Relaxed structures from a DFT study of interstitial As in HfZrO4 (P-1)

They can include metastable forms and reference structures, such as a clean host or a free molecule. Learned potentials proposed many of the starting structures, and made any amorphous part.

A periodic cell (AsHf24O96Zr24, charge -1), relaxed in r2SCAN:
145
Lattice="4.2063 -10.4216 -5.2528 -4.2767 -10.3946 5.2606 -6.9153 -0.0147 -10.4522" pbc="T T T"
Zr -3.62 -10.688 -14.195
O -2.521 -9.088 -12.966
O -4.328 -11.315 -12.302
O -4.304 -6.113 -12.289
Zr -0.911 -10.198 -11.988
Hf -3.111 -12.77 -11.566
Hf -3.138 -7.598 -11.562
O -4.874 -13.81 -11.282
O -4.851 -8.7 -11.247
O -6.717 -11.694 -10.558
O -1.559 -11.661 -10.594
O -6.7 -6.517 -10.569
O -6.675 -1.328 -10.577
O -2.054 -9.119 -10.352
As -4.494 -15.652 -10.316
O -3.942 -12.024 -9.757
O -3.913 -6.935 -9.669
O -3.927 -17.508 -9.557
Hf -5.613 -8.03 -9.354
Hf -0.492 -8.032 -9.386
Hf -5.593 -2.852 -9.369
Hf -5.709 -18.515 -9.345
Hf -5.548 -13.256 -9.328
Zr -7.836 -15.863 -8.976
Zr -2.722 -10.631 -8.955
Zr -7.846 -5.495 -8.963
Zr -7.837 -10.645 -8.93
Zr -2.708 -5.444 -8.944
Zr -2.571 -15.691 -8.789
O 0.704 -9.522 -8.668
O -4.439 -9.507 -8.629
O -4.427 -4.335 -8.64
O -4.049 -14.061 -8.114
O -6.278 -16.997 -7.966
O -1.157 -11.769 -7.998
O -1.128 -6.572 -7.975
O -6.223 -1.386 -7.958
O -6.271 -11.776 -7.948
O -6.273 -6.538 -7.925
O -6.703 -14.298 -7.737
O -1.464 -14.267 -7.662
O -1.616 -9.068 -7.735
O -6.753 -9.039 -7.7
O -6.75 -3.88 -7.684
O -8.828 -6.57 -7.445
O -3.464 -16.499 -7.065
O 1.671 -11.342 -7.076
O -8.579 -11.319 -7.024
O -3.471 -11.32 -7.039
O -3.437 -6.107 -7.04
Zr -0.069 -10.243 -6.768
Zr -5.145 -15.334 -6.721
Zr -5.182 -10.184 -6.731
Zr -5.155 -4.979 -6.701
Hf -2.282 -18.009 -6.336
Hf -2.373 -12.864 -6.338
Hf -7.396 -12.804 -6.304
Hf -7.44 -7.564 -6.297
Hf -2.262 -7.611 -6.324
O -3.998 -19.092 -6.021
O -9.089 -13.907 -6.001
O 1.131 -8.754 -6.023
O -3.967 -8.697 -6.024
O -3.898 -3.476 -6.032
O -9.089 -8.761 -5.939
O -3.866 -14.1 -5.71
O -0.744 -16.909 -5.373
O -0.739 -11.749 -5.38
O -0.69 -6.519 -5.353
O -5.856 -16.879 -5.33
O -5.828 -11.71 -5.33
O -5.784 -6.483 -5.3
O -1.14 -14.359 -5.099
O -6.309 -14.321 -5.099
O -1.184 -9.171 -5.124
O -6.297 -9.144 -5.101
O -1.124 -3.923 -5.119
O -6.154 -3.811 -5.051
O -3.088 -17.315 -4.462
O 2.094 -12.143 -4.476
O -3.013 -6.946 -4.453
O -2.954 -1.693 -4.454
O -8.155 -12.154 -4.416
O -3.07 -12.124 -4.445
O 2.076 -6.956 -4.447
Hf -4.759 -13.242 -4.064
Hf 0.381 -13.238 -4.149
Hf 0.398 -8.063 -4.147
Hf -4.74 -8.018 -4.141
Hf -4.622 -2.781 -4.113
Zr -1.907 -15.822 -3.744
Zr -1.842 -10.666 -3.72
Zr -6.965 -10.633 -3.696
Zr -1.794 -5.449 -3.742
O 1.593 -14.719 -3.415
O -8.712 -9.579 -3.392
O -3.548 -9.524 -3.418
O 1.592 -9.54 -3.43
O -3.472 -4.309 -3.426
O -3.548 -14.676 -3.278
O -0.372 -16.983 -2.805
O -5.382 -11.752 -2.697
O -0.23 -11.777 -2.742
O -5.3 -6.582 -2.687
O -0.199 -6.58 -2.741
O -0.753 -19.482 -2.495
O -5.89 -14.258 -2.468
O -0.776 -14.257 -2.523
O -5.871 -9.057 -2.483
O -0.717 -9.087 -2.51
O -0.683 -3.862 -2.505
O -2.52 -6.143 -1.901
O -2.614 -16.531 -1.798
O -7.68 -11.287 -1.778
O -2.558 -11.324 -1.813
Zr 0.742 -15.538 -1.67
Zr -4.29 -15.384 -1.464
Zr -4.259 -10.185 -1.511
Zr 0.87 -10.2 -1.517
Zr -4.17 -5.009 -1.462
Zr 0.9 -4.992 -1.54
Hf -1.475 -18.051 -1.105
Hf -6.489 -12.774 -1.064
Hf -1.346 -12.819 -1.066
Hf -1.335 -7.602 -1.133
Hf -1.322 -2.397 -1.097
O -3.041 -8.716 -0.793
O -2.996 -3.516 -0.759
O -3.076 -13.887 -0.748
O 0.046 -17.028 -0.17
O -4.915 -11.666 -0.088
O -0.338 -19.601 0.114
O -0.335 -14.33 0.091
O -5.383 -9.098 0.138
O -0.265 -9.116 0.124
O -0.228 -3.938 0.107
O -2.215 -6.801 0.566
O -2.137 -12.11 0.811
Hf -3.828 -13.219 1.113
Hf -3.791 -7.997 1.079
Zr -6.041 -10.597 1.551
O -2.644 -14.718 1.827
O -2.63 -9.479 1.83
O -4.48 -11.754 2.522
Zr -3.378 -10.184 3.735

A periodic cell (AsHf12O48Zr12, charge -1), relaxed in r2SCAN:
73
Lattice="-6.0065 5.1987 -5.2178 -6.0416 -5.2094 -5.2139 -3.3502 0.0228 10.493" pbc="T T T"
O -8.498 -0.838 -7.027
Zr -10.268 0.176 -6.769
Hf -7.38 -2.377 -6.334
Hf -7.359 2.861 -6.291
O -9.07 1.717 -6.019
O -10.918 -1.268 -5.318
O -6.312 -3.953 -5.142
O -11.4 1.279 -5.111
O -6.234 1.264 -5.125
O -8.088 -1.756 -4.393
O -8.071 3.413 -4.367
Hf -9.815 -2.807 -4.128
Hf -9.822 2.371 -4.128
Zr -12.049 -0.213 -3.69
Zr -6.898 -0.215 -3.715
O -8.64 0.85 -3.45
O -10.454 -1.361 -2.728
O -5.303 -1.35 -2.732
O -5.359 3.755 -2.684
O -5.868 -3.833 -2.51
O -5.827 1.314 -2.5
O -10.947 1.378 -2.509
O -7.604 -0.883 -1.801
O -7.597 4.351 -1.777
O -12.701 -0.841 -1.713
O -2.335 -0.583 -1.546
Zr -9.342 0.178 -1.544
Zr -4.202 0.251 -1.486
Zr -14.457 0.218 -1.438
Hf -6.439 -2.385 -1.091
Hf -6.455 2.801 -1.069
O -8.162 -3.459 -0.807
O -8.152 1.752 -0.825
O -3.095 1.865 -0.819
O -10.018 -1.359 -0.129
O -4.868 -1.28 -0.11
O -10.352 1.094 0.005
O -5.352 1.285 0.118
O -12.288 -1.861 0.848
O -7.213 -1.711 0.775
O -7.203 3.478 0.825
Hf -8.909 -2.788 1.091
Hf -8.962 2.413 1.076
Zr -11.213 -0.272 1.471
Zr -6.02 -0.217 1.512
Zr -0.872 -0.245 1.512
O -13.199 0.453 1.692
As -11.729 2.64 1.744
O -7.737 -4.292 1.841
O -7.741 0.913 1.816
O -2.621 0.858 1.758
O -9.589 -1.324 2.477
O -4.424 -1.338 2.496
O -9.353 3.933 2.598
O -4.918 1.352 2.735
O -10.017 -3.778 2.761
O -10.058 1.339 2.767
O -6.778 -0.93 3.336
Zr -8.46 0.222 3.709
Zr -3.316 0.227 3.705
Hf -5.549 2.786 4.144
Hf -5.56 -2.362 4.165
O -7.274 -3.408 4.483
O -7.262 1.706 4.454
O -9.18 -1.284 5.117
O -3.963 -1.258 5.089
O -9.082 3.927 5.198
O -4.421 1.27 5.353
O -6.574 -1.24 5.837
Hf -8.154 -2.808 6.322
Hf -8.033 2.375 6.364
Zr -5.04 -0.096 6.866
O -6.803 0.974 7.161

A periodic cell (AsHf12O48Zr12, charge +1), relaxed in r2SCAN:
73
Lattice="-6.0065 5.1987 -5.2178 -6.0416 -5.2094 -5.2139 -3.3502 0.0228 10.493" pbc="T T T"
O -8.537 -0.825 -7.009
Zr -10.323 0.175 -6.718
Hf -7.407 -2.355 -6.335
O -8.966 1.692 -5.977
O -10.927 -1.25 -5.294
O -6.357 -3.915 -5.142
O -11.35 1.318 -5.108
O -6.171 1.318 -5.056
O -8.114 -1.713 -4.399
O -8.033 3.455 -4.402
Hf -4.915 -2.718 -4.206
Hf -9.828 -2.779 -4.093
Hf -9.812 2.45 -4.106
Zr -12.033 -0.172 -3.659
Zr -6.984 -0.141 -3.698
O -8.682 0.942 -3.379
O -5.484 -1.231 -2.752
O -10.454 -1.31 -2.691
O -5.292 3.897 -2.686
O -5.87 -3.809 -2.514
O -10.974 1.414 -2.454
O -5.816 1.437 -2.471
O -7.603 4.377 -1.757
O -12.732 -0.801 -1.719
O -7.683 -0.81 -1.75
O -2.455 -0.732 -1.685
Zr -14.463 0.287 -1.458
Zr -9.381 0.279 -1.463
Zr -4.265 0.297 -1.496
Hf -6.481 -2.329 -1.094
Hf -11.577 -2.337 -1.046
Hf -6.469 2.85 -1.045
O -8.179 -3.412 -0.79
O -8.191 1.803 -0.752
O -3.09 1.829 -0.811
O -4.858 -1.251 -0.129
O -9.998 -1.226 -0.069
O -5.36 1.316 0.142
O -10.504 1.343 0.204
O -7.175 -1.704 0.82
O -12.275 -1.727 0.887
O -7.183 3.506 0.863
Hf -8.895 -2.756 1.119
Hf -8.883 2.425 1.166
Zr -5.984 -0.184 1.537
Zr -0.9 -0.189 1.531
Zr -11.085 -0.207 1.57
O -7.755 -4.278 1.833
O -12.886 0.846 1.778
O -7.681 0.91 1.823
O -2.632 0.896 1.795
O -9.543 -1.335 2.545
O -4.388 -1.315 2.529
O -9.486 3.908 2.585
O -10.069 -3.795 2.758
O -9.884 1.334 2.825
O -4.911 1.402 2.767
O -6.691 -0.856 3.442
Zr -3.333 0.266 3.736
Zr -8.381 0.242 3.769
Hf -5.555 -2.352 4.181
Hf -10.455 2.827 4.275
O -7.327 -3.365 4.483
O -7.249 1.807 4.477
O -9.198 -1.216 5.128
O -4.015 -1.224 5.184
O -9.008 4.014 5.214
O -4.437 1.342 5.371
O -6.405 -1.589 6.039
Hf -7.962 2.45 6.409
Zr -5.043 -0.084 6.797
O -6.827 0.922 7.086
As -6.358 -2.551 7.888

A periodic cell (AsHf12O48Zr12, charge -2, atomic moments summing to 0.8 μB), relaxed in r2SCAN:
73
Lattice="-6.0065 5.1987 -5.2178 -6.0416 -5.2094 -5.2139 -3.3502 0.0228 10.493" pbc="T T T"
O -8.492 -0.833 -6.997
Zr -10.243 0.229 -6.821
Hf -7.368 -2.417 -6.325
Hf -7.464 2.747 -6.332
O -9.049 1.591 -5.812
O -10.928 -1.279 -5.3
O -6.421 -3.871 -5.154
O -11.434 1.277 -5.081
O -6.247 1.256 -5.069
O -8.139 -1.733 -4.41
O -8.173 3.476 -4.401
Hf -9.835 -2.807 -4.12
Hf -9.841 2.351 -4.081
Zr -12.043 -0.242 -3.684
Zr -6.933 -0.226 -3.676
O -8.641 0.889 -3.325
O -10.442 -1.352 -2.688
O -5.376 -1.389 -2.711
O -5.45 3.658 -2.631
O -5.903 -3.86 -2.471
O -10.986 1.335 -2.455
O -5.854 1.26 -2.44
O -12.779 -0.939 -1.791
O -2.552 -0.915 -1.819
O -7.645 4.319 -1.766
O -7.66 -0.891 -1.744
Zr -14.512 0.213 -1.467
Zr -9.383 0.219 -1.464
Zr -4.258 0.192 -1.502
Hf -6.487 -2.414 -1.06
Hf -6.464 2.782 -1.048
O -8.211 -3.455 -0.786
O -8.188 1.731 -0.765
O -3.094 1.768 -0.848
O -9.987 -1.262 -0.058
O -4.916 -1.295 -0.099
O -5.371 1.275 0.144
O -10.502 1.315 0.157
O -7.208 3.454 0.834
O -7.222 -1.771 0.868
As -13.399 -0.096 0.941
O -12.045 -2.16 1.001
Hf -8.958 -2.845 1.134
Hf -8.926 2.407 1.121
Zr -6.042 -0.216 1.528
Zr -0.867 -0.234 1.498
Zr -11.027 -0.168 1.633
O -7.795 -4.374 1.8
O -7.768 0.863 1.8
O -2.629 0.874 1.782
O -12.551 1.588 2.249
O -4.464 -1.358 2.521
O -9.603 3.845 2.491
O -9.498 -1.401 2.591
O -10.123 -3.864 2.738
O -4.933 1.375 2.743
O -9.97 1.344 2.812
O -6.694 -0.766 3.448
Zr -3.335 0.207 3.701
Zr -8.453 0.224 3.786
Hf -5.607 -2.354 4.137
Hf -5.537 2.794 4.204
O -7.428 -3.24 4.264
O -7.3 1.787 4.45
O -3.997 -1.298 5.118
O -9.317 3.861 5.066
O -9.175 -1.235 5.176
O -4.421 1.207 5.319
O -6.391 -1.601 5.927
Hf -8.068 -2.75 6.32
Hf -7.996 2.357 6.377
Zr -5.142 -0.223 6.749
O -6.948 0.777 7.056

A periodic cell (AsHf12O48Zr12, charge +5), relaxed in HSE06:
73
Lattice="-6.0065 5.1987 -5.2178 -6.0416 -5.2094 -5.2139 -3.3502 0.0228 10.493" pbc="T T T"
O -8.595 -0.838 -7.077
Zr -10.382 0.054 -6.681
Hf -7.479 -2.378 -6.358
O -9.118 1.811 -6.27
Hf -6.958 2.921 -5.998
O -10.942 -1.321 -5.283
O -6.403 -3.973 -5.178
O -11.312 1.252 -5.103
O -6.198 1.276 -5.101
O -8.12 -1.761 -4.435
O -8.067 3.489 -4.442
Hf -5.04 -2.813 -4.287
Hf -9.845 -2.838 -4.1
Hf -9.855 2.446 -4.1
Zr -12.031 -0.216 -3.664
Zr -6.985 -0.218 -3.682
O -8.643 0.903 -3.483
O -5.32 -1.419 -2.726
O -10.455 -1.349 -2.702
O -5.315 3.821 -2.651
O -5.86 -3.907 -2.519
O -5.775 1.3 -2.481
O -10.92 1.362 -2.486
O -2.51 -1.208 -1.896
O -7.628 -0.863 -1.807
O -7.659 4.302 -1.768
O -12.72 -0.81 -1.735
Zr -9.359 0.198 -1.517
Zr -4.308 0.194 -1.491
Zr -14.417 0.277 -1.507
Hf -6.473 -2.4 -1.065
Hf -6.479 2.771 -1.056
O -8.17 -3.477 -0.762
O -8.205 1.733 -0.771
O -3.085 1.664 -0.831
O -9.997 -1.278 -0.097
O -4.882 -1.271 -0.094
O -10.509 1.244 0.126
O -5.403 1.243 0.139
O -7.183 -1.692 0.843
O -7.191 3.478 0.839
O -12.284 -1.742 0.887
Hf -8.88 -2.769 1.1
Hf -8.888 2.463 1.072
Zr -11.081 -0.304 1.482
Zr -6.038 -0.181 1.559
Zr -0.928 -0.192 1.623
O -2.634 0.871 1.849
O -7.716 -4.279 1.851
O -7.904 0.878 1.931
O -12.894 1.046 1.874
O -9.594 -1.258 2.542
O -4.481 -1.345 2.519
As -12.09 2.415 2.606
O -9.466 3.957 2.632
O -10.065 -3.804 2.725
O -4.95 1.35 2.744
O -10.479 1.694 2.652
O -6.689 -0.838 3.601
Zr -3.349 0.238 3.728
Zr -8.332 0.166 3.804
Hf -5.547 2.829 4.133
Hf -5.528 -2.469 4.152
O -7.34 -3.369 4.498
O -7.298 1.792 4.495
O -9.21 -1.251 5.14
O -4.077 -1.257 5.188
O -4.438 1.305 5.342
O -8.928 4.049 5.319
O -6.269 -1.904 6.327
Hf -7.902 2.362 6.453
Zr -4.977 -0.055 6.779
O -6.784 0.791 7.103

A periodic cell (AsHf12O48Zr12, charge +4, net moment 1 μB), relaxed in HSE06:
73
Lattice="-6.0065 5.1987 -5.2178 -6.0416 -5.2094 -5.2139 -3.3502 0.0228 10.493" pbc="T T T"
O -8.581 -0.87 -7.056
Zr -10.353 0.053 -6.686
Hf -7.449 -2.388 -6.343
O -9.032 1.744 -6.147
Hf -7.012 2.901 -6.034
O -10.938 -1.321 -5.287
O -6.366 -3.964 -5.15
O -11.324 1.248 -5.105
O -6.198 1.269 -5.116
O -8.122 -1.75 -4.43
O -8.063 3.501 -4.426
Hf -4.971 -2.8 -4.253
Hf -9.839 -2.836 -4.1
Hf -9.846 2.427 -4.11
Zr -12.038 -0.214 -3.663
Zr -6.981 -0.215 -3.682
O -8.637 0.915 -3.443
O -10.459 -1.349 -2.703
O -5.381 -1.349 -2.74
O -5.31 3.828 -2.655
O -5.832 -3.882 -2.505
O -5.778 1.324 -2.482
O -10.93 1.362 -2.492
O -2.505 -1.143 -1.874
O -7.65 -0.866 -1.797
O -7.64 4.319 -1.764
O -12.718 -0.809 -1.725
Zr -9.366 0.207 -1.511
Zr -4.3 0.207 -1.5
Zr -14.422 0.272 -1.492
Hf -6.478 -2.39 -1.071
Hf -6.48 2.778 -1.053
O -8.173 -3.469 -0.758
O -8.197 1.736 -0.764
O -3.074 1.666 -0.818
O -10 -1.279 -0.092
O -4.881 -1.277 -0.112
O -10.497 1.243 0.111
O -5.399 1.243 0.141
O -7.185 -1.693 0.849
O -12.273 -1.771 0.889
O -7.189 3.469 0.85
Hf -8.894 -2.773 1.11
Hf -8.91 2.465 1.079
Zr -11.1 -0.29 1.492
Zr -6.036 -0.187 1.557
Zr -0.904 -0.189 1.612
O -7.726 -4.289 1.847
O -12.893 0.872 1.795
O -7.924 0.878 1.933
O -2.614 0.884 1.851
O -4.474 -1.338 2.508
O -9.588 -1.262 2.554
O -10.584 1.732 2.623
As -12.258 2.432 2.631
O -9.457 3.947 2.626
O -10.065 -3.814 2.738
O -4.942 1.35 2.743
O -6.684 -0.828 3.573
Zr -3.339 0.242 3.727
Zr -8.335 0.158 3.807
Hf -5.544 2.827 4.141
Hf -5.526 -2.452 4.155
O -7.341 -3.358 4.468
O -7.29 1.782 4.487
O -9.192 -1.259 5.148
O -4.033 -1.25 5.169
O -4.439 1.296 5.348
O -8.951 4.029 5.301
O -6.226 -1.862 6.222
Hf -7.915 2.37 6.437
Zr -4.99 -0.09 6.778
O -6.791 0.801 7.098

A periodic cell (AsHf12O48Zr12, charge +3), relaxed in HSE06:
73
Lattice="-6.0065 5.1987 -5.2178 -6.0416 -5.2094 -5.2139 -3.3502 0.0228 10.493" pbc="T T T"
O -8.511 -0.85 -6.986
Zr -10.251 0.222 -6.735
Hf -7.33 -2.382 -6.277
Hf -7.315 2.804 -6.292
O -9.071 1.767 -6.059
O -10.886 -1.255 -5.326
O -6.296 -3.955 -5.083
O -11.378 1.286 -5.091
O -6.244 1.278 -5.071
O -8.048 -1.723 -4.386
O -8.052 3.466 -4.403
Hf -9.736 2.402 -4.164
Hf -9.759 -2.776 -4.132
Hf -4.783 -2.839 -4.088
Zr -11.939 -0.288 -3.713
Zr -6.87 -0.196 -3.673
O -8.59 0.893 -3.382
O -10.437 -1.352 -2.7
O -5.322 -1.358 -2.707
O -5.33 3.87 -2.695
O -10.92 1.258 -2.558
O -5.842 -3.846 -2.48
O -5.791 1.357 -2.473
O -12.761 -0.827 -1.765
O -7.673 4.322 -1.781
O -7.622 -0.858 -1.729
O -2.45 -0.797 -1.73
Zr -9.293 0.245 -1.509
Zr -4.215 0.236 -1.497
Zr -14.521 0.154 -1.414
Hf -6.439 -2.392 -1.067
Hf -6.445 2.828 -1.091
O -8.207 -3.459 -0.758
O -3.015 1.768 -0.817
O -8.184 1.761 -0.721
O -10.025 -1.203 -0.064
O -4.929 -1.217 -0.139
O -5.318 1.349 0.104
O -10.456 1.353 0.292
O -7.144 3.495 0.846
O -12.294 -1.761 0.892
Hf -9.065 -2.767 1.033
O -7.146 -1.783 0.991
Hf -8.767 2.403 1.254
Zr -0.895 -0.224 1.543
Zr -5.935 -0.035 1.497
Zr -11.178 -0.226 1.646
O -12.91 0.849 1.815
O -7.71 0.867 1.849
O -2.622 0.875 1.828
O -7.644 -4.155 1.923
O -4.545 -1.362 2.388
O -9.555 -1.36 2.563
O -9.503 3.889 2.606
O -10.029 -3.846 2.748
O -4.916 1.376 2.734
Hf -6.479 -2.654 2.806
O -10.012 1.366 2.812
O -6.772 -0.773 3.465
Zr -3.341 0.246 3.681
Zr -8.474 0.252 3.793
Hf -5.588 2.851 4.166
O -7.434 -3.388 4.435
O -7.316 1.813 4.443
As -5.264 -2.372 4.948
O -9.098 -1.247 5.194
O -9.093 3.95 5.207
O -3.952 -1.241 5.291
O -4.493 1.278 5.346
O -6.195 -1.844 6.301
Hf -8.024 2.425 6.378
Zr -5.101 -0.076 6.928
O -6.865 0.847 7.05

A periodic cell (AsHf12O48Zr12, charge +2, net moment 1 μB), relaxed in HSE06:
73
Lattice="-6.0065 5.1987 -5.2178 -6.0416 -5.2094 -5.2139 -3.3502 0.0228 10.493" pbc="T T T"
O -8.565 -0.875 -7.016
Zr -10.28 0.208 -6.699
Hf -7.45 -2.421 -6.287
Hf -7.384 2.805 -6.272
O -9.105 1.738 -6.01
O -10.941 -1.287 -5.309
O -6.3 -3.978 -5.072
O -11.401 1.259 -5.067
O -6.297 1.263 -5.13
O -8.165 -1.759 -4.389
O -8.107 3.456 -4.389
Hf -4.81 -2.893 -4.091
Hf -9.874 -2.83 -4.092
Hf -9.83 2.373 -4.102
Hf -4.771 2.494 -4.133
Zr -12.063 -0.232 -3.671
Zr -6.96 -0.242 -3.703
O -8.643 0.861 -3.397
O -10.481 -1.364 -2.689
O -5.33 -1.344 -2.739
O -5.361 3.874 -2.696
O -5.868 -3.86 -2.462
O -10.941 1.326 -2.466
O -5.766 1.344 -2.507
O -7.636 -0.878 -1.786
O -2.475 -0.847 -1.808
O -7.658 4.319 -1.753
O -12.733 -0.829 -1.723
Zr -9.355 0.191 -1.492
Zr -4.265 0.18 -1.479
Zr -14.425 0.231 -1.401
Hf -6.474 -2.392 -1.052
Hf -6.461 2.802 -1.06
O -8.19 -3.458 -0.76
O -8.188 1.717 -0.771
O -3.102 1.696 -0.794
O -10.04 -1.257 -0.069
O -4.894 -1.269 -0.085
O -5.4 1.247 0.149
O -10.513 1.273 0.142
O -12.384 -1.732 0.865
O -7.194 -1.718 0.852
O -7.189 3.445 0.852
Hf -8.898 -2.78 1.129
Hf -8.9 2.366 1.114
Zr -11.232 -0.212 1.538
Zr -6.02 -0.208 1.572
Zr -0.958 -0.218 1.559
O -2.658 0.866 1.849
O -7.779 -4.342 1.862
O -7.792 0.833 1.864
O -12.932 0.878 1.863
O -9.643 -1.329 2.521
O -4.473 -1.36 2.557
O -9.456 3.825 2.613
O -10.148 1.38 2.737
O -10.021 -3.847 2.83
O -4.954 1.329 2.794
O -6.788 -0.914 3.501
Zr -8.708 0.196 3.646
Zr -3.342 0.228 3.761
Hf -5.513 -2.47 4.156
Hf -5.539 2.842 4.169
O -7.306 1.811 4.428
O -7.288 -3.447 4.518
O -9.274 -1.338 5.14
O -4.007 -1.276 5.201
O -9.139 3.949 5.2
As -6.954 -0.064 5.42
O -4.414 1.303 5.418
O -6.361 -1.691 6.135
Zr -4.831 -0.169 6.94
O -6.788 0.898 7.041

A periodic cell (AsHf12O48Zr12, charge +1), relaxed in HSE06:
73
Lattice="-6.0065 5.1987 -5.2178 -6.0416 -5.2094 -5.2139 -3.3502 0.0228 10.493" pbc="T T T"
O -8.517 -0.828 -7.027
Zr -10.288 0.212 -6.72
Hf -7.402 -2.366 -6.292
Hf -7.438 2.787 -6.301
O -9.13 1.708 -5.985
O -10.911 -1.245 -5.308
O -6.333 -3.916 -5.127
O -6.288 1.241 -5.088
O -11.432 1.271 -5.071
O -8.131 -1.716 -4.394
O -8.163 3.47 -4.392
Hf -9.85 -2.799 -4.106
Hf -4.787 -2.726 -4.126
Hf -9.857 2.392 -4.093
Hf -4.76 2.356 -4.122
Zr -12.055 -0.187 -3.659
Zr -6.97 -0.2 -3.669
O -8.679 0.884 -3.364
O -10.511 -1.333 -2.659
O -5.381 -1.322 -2.701
O -5.322 3.883 -2.75
O -5.825 -3.843 -2.503
O -5.84 1.367 -2.474
O -10.983 1.345 -2.414
O -12.866 -0.934 -1.769
O -7.671 -0.858 -1.757
O -2.55 -0.858 -1.804
O -7.623 4.35 -1.8
Zr -4.258 0.236 -1.49
Zr -9.361 0.254 -1.444
Hf -6.487 -2.376 -1.057
Hf -6.445 2.842 -1.071
O -8.209 -3.458 -0.768
O -8.14 1.766 -0.774
O -3.086 1.768 -0.804
O -4.921 -1.257 -0.095
O -10.007 -1.26 -0.033
As -12.846 0.015 0.058
O -5.375 1.293 0.148
O -10.363 1.38 0.201
O -7.171 3.525 0.821
O -12.373 -1.78 0.927
O -7.209 -1.734 0.858
Hf -8.935 -2.806 1.131
Hf -8.864 2.449 1.135
Zr -6.038 -0.202 1.543
Zr -0.935 -0.218 1.499
Zr -10.949 -0.132 1.659
O -2.625 0.894 1.811
O -7.821 -4.348 1.864
O -7.747 0.893 1.856
O -12.828 0.979 1.885
O -4.456 -1.334 2.526
O -9.643 3.885 2.512
O -9.504 -1.345 2.593
O -10.184 -3.802 2.739
O -10.008 1.373 2.817
O -4.915 1.355 2.753
O -6.716 -0.806 3.479
Zr -8.738 -5.012 3.674
Zr -3.325 0.233 3.723
Zr -8.434 0.246 3.798
Hf -5.543 -2.324 4.173
Hf -5.506 2.758 4.175
O -7.327 -3.36 4.397
O -7.282 1.764 4.484
O -4.011 -1.205 5.142
O -9.289 3.879 5.127
O -9.16 -1.241 5.189
O -4.488 1.3 5.357
O -6.362 -1.706 6.063
Zr -5.21 -0.187 6.75
O -6.928 0.868 7.067

A periodic cell (AsHf12O48Zr12, net moment 1 μB), relaxed in HSE06:
73
Lattice="-6.0065 5.1987 -5.2178 -6.0416 -5.2094 -5.2139 -3.3502 0.0228 10.493" pbc="T T T"
O -8.606 -0.931 -7.037
Zr -10.281 0.204 -6.699
Hf -7.488 -2.459 -6.305
Hf -7.362 2.795 -6.295
O -9.094 1.718 -6.004
O -10.943 -1.294 -5.304
O -6.298 -4.007 -5.062
O -11.394 1.269 -5.064
O -6.326 1.261 -5.142
O -8.198 -1.721 -4.402
O -8.13 3.487 -4.414
Hf -4.775 -2.892 -4.111
Hf -9.829 2.383 -4.105
Hf -9.863 -2.849 -4.042
Zr -12.06 -0.231 -3.674
Zr -6.936 -0.247 -3.74
O -8.63 0.889 -3.397
O -10.483 -1.351 -2.679
O -5.337 -1.352 -2.75
O -5.372 3.842 -2.695
O -5.855 -3.876 -2.461
O -10.937 1.341 -2.454
O -5.801 1.314 -2.5
O -12.767 -0.886 -1.787
O -7.66 -0.897 -1.842
O -2.527 -0.879 -1.828
O -7.67 4.292 -1.759
Zr -9.349 0.217 -1.5
Zr -4.236 0.246 -1.49
Zr -14.451 0.194 -1.401
Hf -6.462 -2.37 -1.094
Hf -6.469 2.803 -1.051
Hf -11.573 -2.349 -1.034
O -8.177 1.706 -0.753
O -8.141 -3.49 -0.747
O -3.022 1.581 -0.577
O -4.892 -1.268 -0.09
O -10.035 -1.233 -0.091
O -10.506 1.28 0.141
O -5.396 1.271 0.15
O -7.238 -1.641 0.714
O -12.422 -1.637 0.777
O -7.215 3.476 0.832
Hf -8.862 -2.777 1.141
Hf -8.939 2.387 1.132
Zr -11.23 -0.205 1.526
Zr -6.034 -0.238 1.553
Zr -0.944 -0.236 1.557
O -7.728 -4.302 1.874
O -12.939 0.856 1.894
O -7.766 0.879 1.871
O -2.621 0.894 1.929
O -9.684 -1.341 2.483
O -4.472 -1.338 2.555
O -9.499 3.835 2.598
O -10.145 1.367 2.734
O -4.96 1.323 2.816
O -9.966 -3.854 2.853
O -6.932 -1.147 3.24
Zr -8.655 0.123 3.631
Zr -3.342 0.233 3.796
Hf -5.565 -2.422 4.174
O -7.276 -3.534 4.53
O -7.3 1.795 4.454
O -9.316 -1.387 5.098
O -4.008 -1.263 5.194
O -9.142 3.922 5.195
As -6.909 -0.008 5.405
O -4.349 1.375 5.438
O -6.351 -1.834 6.134
Hf -8.073 2.431 6.389
Zr -4.96 -0.095 6.931
O -6.602 1.335 7.429
